Relaxed structures from a DFT study of P substituting for Ni at the coincidence interface of NiAl(110) with Ta-terminated WC-type TaN(0001)

They can include metastable forms and reference structures, such as a clean host or a free molecule. Learned potentials proposed many of the starting structures, and made any amorphous part.

A slab (Al78N60Ni77PTa80), relaxed in r2SCAN with the first 66 atoms held:
296
Lattice="-8.5906 8.0993 0 -5.7271 -12.149 0 0 0 34.22" pbc="T T F"
N -5.776 -12.077 13.678
N -7.926 -10.06 13.691
N -5.057 -9.253 13.666
N -7.192 -7.238 13.715
N -4.347 -6.405 13.658
N -9.377 -5.212 13.719
N -6.496 -4.389 13.7
N -3.619 -3.574 13.664
N -11.529 -3.186 13.681
N -8.662 -2.391 13.712
N -5.774 -1.571 13.706
N -2.891 -0.736 13.701
N -10.801 -0.348 13.687
N -7.946 0.446 13.712
N -5.075 1.257 13.721
N -10.095 2.502 13.665
N -7.24 3.281 13.685
N -4.354 4.089 13.689
N -9.35 5.323 13.689
N -6.504 6.116 13.692
Ta -6.258 -10.439 15.127
Ta -10.57 -6.49 15.116
Ta -4.807 -4.744 15.087
Ta -12.706 -4.4 15.136
Ta -1.972 -3.976 15.134
Ta -4.045 -1.955 15.143
Ta -12.017 -1.556 15.139
Ta -1.183 -1.141 15.142
Ta -11.3 1.288 15.13
Ta -8.502 2.066 15.136
Ta -8.389 -8.433 15.154
Ta -5.473 -7.631 15.151
Ta -7.681 -5.612 15.211
Ta -9.924 -3.611 15.167
Ta -6.971 -2.798 15.161
Ta -9.159 -0.771 15.153
Ta -6.274 0.002 15.209
Ta -3.388 0.92 15.209
Ta -5.632 2.887 15.154
Ta -7.689 4.861 15.161
Ni -6.776 -7.657 17.292
Ni -6.16 -3.87 17.343
Ni -3.618 -3.742 17.341
Ni -8.66 -3.427 17.311
Ni -9.226 4.608 17.335
Al -5 -9.488 17.447
Ni -9.249 -7.402 17.401
Al -4.876 -5.99 17.439
Ni -12.14 -3.371 17.392
Ni -11.786 0.283 17.415
Ni -0.622 0.339 17.368
Ni -8.971 0.642 17.386
Ni -6.026 4.74 17.429
Al -7.783 -9.829 17.483
Al -10.506 -5.218 17.467
Al -10.401 -1.681 17.462
Al -2.237 -1.731 17.526
Al -7.613 -1.33 17.498
Al -10.517 2.52 17.458
Al -7.501 2.811 17.491
Al -7.726 6.531 17.461
Al -5.051 -1.598 17.575
Ni -3.52 0.257 17.595
Ni -6.215 0.777 17.558
Al -4.656 2.576 17.6
Al -7.745 -5.571 17.841
Ta -6.258 -10.475 6.503
Ta -8.406 -8.45 6.508
Ta -5.543 -7.64 6.502
Ta -10.552 -6.427 6.508
Ta -7.69 -5.615 6.509
Ta -4.827 -4.804 6.502
Ta -12.7 -4.401 6.503
Ta -1.962 -3.995 6.5
Ta -9.836 -3.592 6.508
Ta -6.974 -2.78 6.509
Ta -4.111 -1.969 6.506
Ta -11.984 -1.567 6.502
Ta -1.247 -1.16 6.503
Ta -9.12 -0.757 6.507
Ta -6.257 0.054 6.511
Ta -3.395 0.864 6.509
Ta -11.268 1.269 6.5
Ta -8.403 2.077 6.505
Ta -5.541 2.887 6.509
Ta -7.688 4.913 6.504
N -5.781 -12.094 7.971
N -7.931 -10.069 7.976
N -5.066 -9.259 7.97
N -7.215 -7.234 7.976
N -4.35 -6.424 7.968
N -12.224 -6.021 7.973
N -9.361 -5.211 7.978
N -6.5 -4.399 7.976
N -3.634 -3.587 7.97
N -11.507 -3.186 7.973
N -8.645 -2.376 7.978
N -5.783 -1.565 7.979
N -2.918 -0.753 7.976
N -10.791 -0.351 7.971
N -7.928 0.458 7.977
N -5.066 1.268 7.98
N -10.076 2.485 7.969
N -7.212 3.293 7.975
N -4.35 4.103 7.978
N -9.36 5.32 7.97
Ta -6.262 -10.47 9.376
Ta -8.41 -8.447 9.384
Ta -5.546 -7.635 9.376
Ta -10.557 -6.424 9.383
Ta -7.695 -5.612 9.387
Ta -4.831 -4.8 9.374
Ta -12.704 -4.398 9.377
Ta -1.965 -3.99 9.373
Ta -9.841 -3.589 9.384
Ta -6.978 -2.778 9.386
Ta -4.114 -1.965 9.381
Ta -11.988 -1.563 9.376
Ta -1.25 -1.155 9.378
Ta -9.125 -0.754 9.383
Ta -6.262 0.056 9.39
Ta -3.398 0.868 9.387
Ta -11.272 1.273 9.372
Ta -8.409 2.08 9.379
Ta -5.546 2.889 9.386
Ta -7.693 4.916 9.378
N -5.781 -12.09 10.821
N -7.933 -10.067 10.83
N -5.067 -9.255 10.82
N -7.216 -7.228 10.834
N -4.351 -6.42 10.815
N -9.36 -5.211 10.836
N -6.505 -4.399 10.832
N -3.634 -3.581 10.819
N -11.509 -3.185 10.825
N -8.648 -2.376 10.834
N -5.784 -1.563 10.836
N -2.918 -0.748 10.831
N -10.793 -0.349 10.823
N -7.93 0.457 10.834
N -5.067 1.267 10.839
N -10.078 2.487 10.818
N -7.216 3.291 10.829
N -4.353 4.099 10.832
N -9.36 5.325 10.822
N -6.499 6.127 10.825
Ta -4.83 -4.795 12.249
Ta -6.259 -10.466 12.259
Ta -8.408 -8.447 12.274
Ta -5.544 -7.629 12.261
Ta -10.557 -6.43 12.268
Ta -7.694 -5.613 12.292
Ta -12.704 -4.401 12.261
Ta -1.963 -3.984 12.253
Ta -9.843 -3.593 12.277
Ta -6.981 -2.778 12.279
Ta -4.11 -1.957 12.27
Ta -11.988 -1.561 12.26
Ta -1.246 -1.15 12.267
Ta -9.127 -0.759 12.274
Ta -6.261 0.051 12.289
Ta -3.397 0.869 12.286
Ta -11.273 1.277 12.255
Ta -8.413 2.075 12.266
Ta -5.548 2.88 12.277
Ta -7.694 4.914 12.266
Ni -3.431 -5.669 19.439
Al -13.469 -3.558 19.447
Ni -11.996 -1.539 19.419
Ni -6.352 -9.674 19.487
Al -4.867 -7.681 19.481
Al -10.546 -7.566 19.538
Ni -11.955 -5.513 19.453
Al -4.854 -3.612 19.501
Al -2.027 -3.605 19.462
Al -10.517 -3.492 19.488
Ni -9.029 -1.502 19.502
Al -2.007 0.429 19.515
Al -10.501 0.482 19.459
Al -7.673 0.564 19.531
Ni -9.094 2.552 19.467
Al -7.68 4.61 19.462
Ni -9.185 6.552 19.456
Al -7.744 -7.631 19.557
Ni -6.201 -5.628 19.618
Al -7.641 -3.535 19.557
Ni -3.508 -1.567 19.584
Ni -6.284 -1.497 19.613
Al -4.86 0.509 19.598
Ni -3.384 2.491 19.603
Ni -6.22 2.579 19.576
Ni -9.197 -5.553 19.654
Al -4.843 -9.631 21.492
Ni -6.251 -7.583 21.539
Ni -12.019 -3.533 21.472
Ni -3.408 -3.526 21.521
Al -10.562 -1.536 21.495
Al -1.975 -1.536 21.534
Ni -11.971 0.47 21.478
Ni -9.139 0.497 21.533
Ni -0.543 0.476 21.524
Al -10.564 2.521 21.518
Ni -9.147 4.549 21.467
Ni -6.287 4.526 21.524
Al -7.705 6.57 21.494
Al -7.684 -9.627 21.568
Ni -9.144 -7.586 21.581
Al -10.613 -5.568 21.58
Al -7.692 -5.578 21.585
Al -4.778 -5.591 21.576
Ni -9.135 -3.563 21.559
Ni -6.239 -3.579 21.578
Al -7.707 -1.532 21.58
Al -4.856 -1.523 21.601
Ni -6.291 0.521 21.596
Ni -3.404 0.489 21.591
Al -7.732 2.534 21.56
Al -4.837 2.526 21.597
Al -4.807 -7.594 23.548
Al -13.423 -3.554 23.537
Al -10.59 -3.566 23.547
Al -1.971 -3.544 23.543
Ni -12.003 -1.535 23.537
Al -10.581 0.49 23.543
Al -7.724 4.541 23.537
Ni -6.24 -9.615 23.558
Al -7.685 -7.596 23.569
Ni -12.023 -5.593 23.577
Ni -9.153 -5.588 23.601
Ni -6.241 -5.571 23.6
Ni -3.36 -5.565 23.628
Al -7.706 -3.562 23.574
Al -4.81 -3.549 23.584
Ni -9.164 -1.546 23.564
Ni -6.275 -1.537 23.595
Ni -3.391 -1.501 23.587
Al -7.725 0.489 23.574
Al -4.847 0.506 23.591
Al -1.955 0.511 23.57
Ni -6.315 2.511 23.604
Ni -3.384 2.535 23.581
Al -4.864 4.539 23.573
Ni -9.125 6.583 23.558
Ni -9.168 2.511 23.651
Ni -9.158 0.455 25.538
Ni -9.141 4.581 25.53
Al -7.682 -9.622 25.581
Al -4.839 -9.624 25.573
Ni -9.136 -7.6 25.565
Ni -6.246 -7.59 25.556
Al -10.586 -5.59 25.601
Al -7.699 -5.576 25.599
Al -4.814 -5.571 25.614
Ni -12.009 -3.552 25.565
Ni -9.153 -3.558 25.573
Ni -6.264 -3.556 25.567
Ni -3.373 -3.545 25.592
Al -10.583 -1.548 25.579
Al -7.709 -1.543 25.58
Al -4.849 -1.519 25.597
Al -1.965 -1.511 25.59
Ni -11.976 0.5 25.583
Ni -6.3 0.517 25.587
Ni -3.4 0.496 25.578
Ni -0.524 0.49 25.58
Al -4.817 2.52 25.565
Ni -6.303 4.512 25.574
Al -7.693 6.571 25.584
Al -10.532 2.524 25.75
Al -7.752 2.517 25.674
Ni -6.282 -9.639 27.501
Ni -11.995 -5.588 27.52
Ni -9.133 -5.582 27.504
Ni -6.265 -5.573 27.511
Ni -12.038 -1.557 27.49
Ni -9.119 -1.514 27.488
Ni -6.291 -1.513 27.51
Ni -3.428 -1.505 27.497
Ni -6.163 2.522 27.475
Ni -3.386 2.52 27.493
Ni -9.102 6.549 27.499
Ni -3.503 -5.577 27.648
Al -7.729 0.531 27.646
Al -7.71 4.514 27.645
Al -7.694 -7.604 27.68
Al -4.869 -7.629 27.694
Al -13.43 -3.569 27.699
Al -10.568 -3.553 27.685
Al -7.713 -3.549 27.687
Al -4.87 -3.52 27.69
Al -1.991 -3.459 27.678
Al -10.6 0.394 27.674
Al -4.833 0.499 27.708
Al -1.963 0.486 27.691
Al -4.827 4.548 27.7
P -10.07 2.514 28.642
